Relaxed structures: P4/mmm CoPt(100) on R-3m Bi2Se3(0001)

6 cells of CoPt(100) on 4 of Bi2Se3(0001), with [001] along [10-10]; the film is strained by +3.5% and −3.2% in the plane and −0.1% along its normal. The learned potential PET-MAD placed the film on the substrate, for up to three pairs of terminations. DFT then relaxed up to 6 Å on each side of the interface, with the rest of the substrate held and the rest of the film rigid, and the same atoms of each slab alone.

The interface (24 Bi, 30 Co, 30 Pt and 36 Se atoms), relaxed in r2SCAN+rVV10:
120
Lattice="0 7.1838 0 -8.2951 0 0 0 0 53.76" pbc="T T F"
Se -8.287 0.007 6.738
Se -4.139 0.007 6.738
Se -6.213 3.599 6.738
Se -2.066 3.599 6.738
Bi -6.215 1.204 8.277
Bi -2.067 1.204 8.277
Bi -8.289 4.795 8.277
Bi -4.141 4.795 8.277
Se -8.29 2.398 10.214
Se -4.143 2.398 10.214
Se -6.216 5.99 10.214
Se -2.069 5.99 10.214
Bi -4.148 0 12.133
Bi 0 0 12.133
Bi -6.221 3.592 12.133
Bi -2.074 3.592 12.133
Se -6.221 1.197 13.691
Se -2.074 1.197 13.691
Se -4.148 4.789 13.691
Se 0 4.789 13.691
Se -4.148 2.395 16.438
Se 0 2.395 16.438
Se -6.221 5.986 16.438
Se -2.074 5.986 16.438
Bi -4.148 0 17.997
Bi 0 0 17.997
Bi -6.221 3.592 17.997
Bi -2.074 3.592 17.997
Se -6.221 1.197 19.932
Se -2.074 1.197 19.932
Se -4.148 4.789 19.932
Se 0 4.789 19.932
Bi -4.148 2.395 21.868
Bi 0 2.395 21.868
Bi -6.221 5.986 21.868
Bi -2.074 5.986 21.868
Se -4.148 0 23.426
Se 0 0 23.426
Se -6.221 3.592 23.426
Se -2.074 3.592 23.426
Se -6.221 1.197 26.173
Se -2.074 1.197 26.173
Se -4.148 4.789 26.173
Se 0 4.789 26.173
Bi -4.148 2.395 27.732
Bi 0 2.395 27.732
Bi -6.221 5.986 27.732
Bi -2.074 5.986 27.732
Se -0.068 0.002 29.643
Se -4.171 0.006 29.658
Se -6.192 3.578 29.656
Se -2.032 3.589 29.677
Bi -6.131 1.101 31.179
Bi -0.09 4.768 31.152
Bi -1.658 1.397 32.921
Bi -4.787 5.055 32.914
Se -1.98 5.787 33.135
Se -4.397 2.25 33.168
Se -7.606 3.466 33.804
Se -7.081 7.089 33.81
Co -0.35 5.509 35.017
Co -6.067 1.929 35.065
Co -3.126 1.95 35.188
Co -3.297 5.553 35.158
Co -0.617 1.989 35.284
Co -5.853 5.554 35.273
Pt -1.836 0.083 36.414
Pt -7.38 0.158 36.449
Pt -4.583 3.695 36.425
Pt -1.838 3.854 36.449
Pt -4.591 0.231 36.461
Pt -7.356 3.766 36.453
Co -5.971 1.962 37.765
Co -3.119 1.956 37.798
Co -0.463 1.964 37.812
Co -5.896 5.555 37.808
Co -3.228 5.551 37.823
Co -0.408 5.555 37.811
Pt -7.297 0.173 39.121
Pt -4.545 0.183 39.14
Pt -1.77 0.158 39.122
Pt -4.543 3.723 39.129
Pt -7.293 3.76 39.117
Pt -1.77 3.753 39.134
Co -5.909 1.958 40.476
Co -3.144 1.958 40.476
Co -0.379 1.958 40.476
Co -5.909 5.55 40.476
Co -3.144 5.55 40.476
Co -0.379 5.55 40.476
Pt -7.292 0.163 41.81
Pt -4.527 0.163 41.81
Pt -1.762 0.163 41.81
Pt -7.292 3.754 41.81
Pt -4.527 3.754 41.81
Pt -1.762 3.754 41.81
Co -5.909 1.958 43.144
Co -3.144 1.958 43.144
Co -0.379 1.958 43.144
Co -5.909 5.55 43.144
Co -3.144 5.55 43.144
Co -0.379 5.55 43.144
Pt -7.292 0.163 44.478
Pt -4.527 0.163 44.478
Pt -1.762 0.163 44.478
Pt -7.292 3.754 44.478
Pt -4.527 3.754 44.478
Pt -1.762 3.754 44.478
Co -5.909 1.958 45.812
Co -3.144 1.958 45.812
Co -0.379 1.958 45.812
Co -5.909 5.55 45.812
Co -3.144 5.55 45.812
Co -0.379 5.55 45.812
Pt -7.292 0.163 47.146
Pt -4.527 0.163 47.146
Pt -1.762 0.163 47.146
Pt -7.292 3.754 47.146
Pt -4.527 3.754 47.146
Pt -1.762 3.754 47.146

The strained slab of P4/mmm CoPt(100) alone (30 Co and 30 Pt atoms), relaxed in r2SCAN+rVV10:
60
Lattice="0 7.1838 0 -8.2951 0 0 0 0 25.6" pbc="T T F"
Co -5.954 1.929 6.962
Co -3.189 1.929 6.962
Co -0.424 1.929 6.962
Co -5.954 5.521 6.962
Co -3.189 5.521 6.962
Co -0.424 5.521 6.962
Pt -7.316 0.133 8.046
Pt -4.551 0.133 8.046
Pt -1.786 0.133 8.046
Pt -7.316 3.724 8.046
Pt -4.551 3.724 8.046
Pt -1.786 3.724 8.046
Co -5.939 1.929 9.46
Co -3.174 1.929 9.46
Co -0.409 1.929 9.46
Co -5.939 5.521 9.46
Co -3.174 5.521 9.46
Co -0.409 5.521 9.46
Pt -7.316 0.133 10.79
Pt -4.551 0.133 10.79
Pt -1.786 0.133 10.79
Pt -7.316 3.724 10.79
Pt -4.551 3.724 10.79
Pt -1.786 3.724 10.79
Co -5.964 1.929 12.133
Co -3.199 1.929 12.133
Co -0.434 1.929 12.133
Co -5.964 5.521 12.133
Co -3.199 5.521 12.133
Co -0.434 5.521 12.133
Pt -7.347 0.133 13.467
Pt -4.582 0.133 13.467
Pt -1.817 0.133 13.467
Pt -7.347 3.725 13.467
Pt -4.582 3.725 13.467
Pt -1.817 3.725 13.467
Co -5.964 1.929 14.801
Co -3.199 1.929 14.801
Co -0.434 1.929 14.801
Co -5.964 5.521 14.801
Co -3.199 5.521 14.801
Co -0.434 5.521 14.801
Pt -7.347 0.133 16.135
Pt -4.582 0.133 16.135
Pt -1.817 0.133 16.135
Pt -7.347 3.725 16.135
Pt -4.582 3.725 16.135
Pt -1.817 3.725 16.135
Co -5.964 1.929 17.469
Co -3.199 1.929 17.469
Co -0.434 1.929 17.469
Co -5.964 5.521 17.469
Co -3.199 5.521 17.469
Co -0.434 5.521 17.469
Pt -7.347 0.133 18.803
Pt -4.582 0.133 18.803
Pt -1.817 0.133 18.803
Pt -7.347 3.725 18.803
Pt -4.582 3.725 18.803
Pt -1.817 3.725 18.803

The strained slab of P4/mmm CoPt(100) alone (30 Co and 30 Pt atoms), relaxed in r2SCAN+rVV10:
60
Lattice="0 7.1838 0 -8.2951 0 0 0 0 25.6" pbc="T T F"
Pt -7.948 2.931 6.801
Pt -5.183 2.931 6.801
Pt -2.418 2.931 6.801
Pt -7.948 6.523 6.801
Pt -5.183 6.523 6.801
Pt -2.418 6.523 6.801
Co -6.563 1.135 8.086
Co -3.798 1.135 8.086
Co -1.033 1.135 8.086
Co -6.563 4.727 8.086
Co -3.798 4.727 8.086
Co -1.033 4.727 8.086
Pt -7.942 2.931 9.46
Pt -5.177 2.931 9.46
Pt -2.412 2.931 9.46
Pt -7.942 6.523 9.46
Pt -5.177 6.523 9.46
Pt -2.412 6.523 9.46
Co -6.562 1.135 10.825
Co -3.797 1.135 10.825
Co -1.032 1.135 10.825
Co -6.562 4.727 10.825
Co -3.797 4.727 10.825
Co -1.032 4.727 10.825
Pt -7.95 2.931 12.133
Pt -5.185 2.931 12.133
Pt -2.42 2.931 12.133
Pt -7.95 6.523 12.133
Pt -5.185 6.523 12.133
Pt -2.42 6.523 12.133
Co -6.567 1.135 13.467
Co -3.802 1.135 13.467
Co -1.037 1.135 13.467
Co -6.567 4.727 13.467
Co -3.802 4.727 13.467
Co -1.037 4.727 13.467
Pt -7.95 2.931 14.801
Pt -5.185 2.931 14.801
Pt -2.42 2.931 14.801
Pt -7.95 6.523 14.801
Pt -5.185 6.523 14.801
Pt -2.42 6.523 14.801
Co -6.567 1.135 16.135
Co -3.802 1.135 16.135
Co -1.037 1.135 16.135
Co -6.567 4.727 16.135
Co -3.802 4.727 16.135
Co -1.037 4.727 16.135
Pt -7.95 2.931 17.469
Pt -5.185 2.931 17.469
Pt -2.42 2.931 17.469
Pt -7.95 6.523 17.469
Pt -5.185 6.523 17.469
Pt -2.42 6.523 17.469
Co -6.567 1.135 18.803
Co -3.802 1.135 18.803
Co -1.037 1.135 18.803
Co -6.567 4.727 18.803
Co -3.802 4.727 18.803
Co -1.037 4.727 18.803
